Relaxed structures from a DFT study of these cases:
- cleavage on the (10-10) plane of Be (P63/mmc)
- the (10-10) surface of Be (P63/mmc); cut between atomic planes 1.31 Å apart

They can include metastable forms, forms that only their symmetry keeps from distorting, and reference structures, such as a clean host or a free molecule. Many lattices were held, and may come from another functional. Learned potentials proposed many of the starting structures, and made any amorphous part.

A slab (16 Be atoms), relaxed in r2SCAN with the first 4 atoms held:
16
Lattice="2.2631 0 0 0 3.5699 0 0 0 26.9" pbc="T T F"
Be 1.133 2.677 12.129
Be 0.001 0.892 12.783
Be 0.001 2.677 14.089
Be 1.133 0.892 14.743
Be 0.001 2.677 6.398
Be 1.133 0.892 6.887
Be 1.133 2.677 8.282
Be 0.001 0.892 8.835
Be 0.001 2.677 10.202
Be 1.133 0.892 10.803
Be 1.133 2.677 16.069
Be 0.001 0.892 16.67
Be 0.001 2.677 18.038
Be 1.133 0.892 18.59
Be 1.133 2.677 19.985
Be 0.001 0.892 20.474
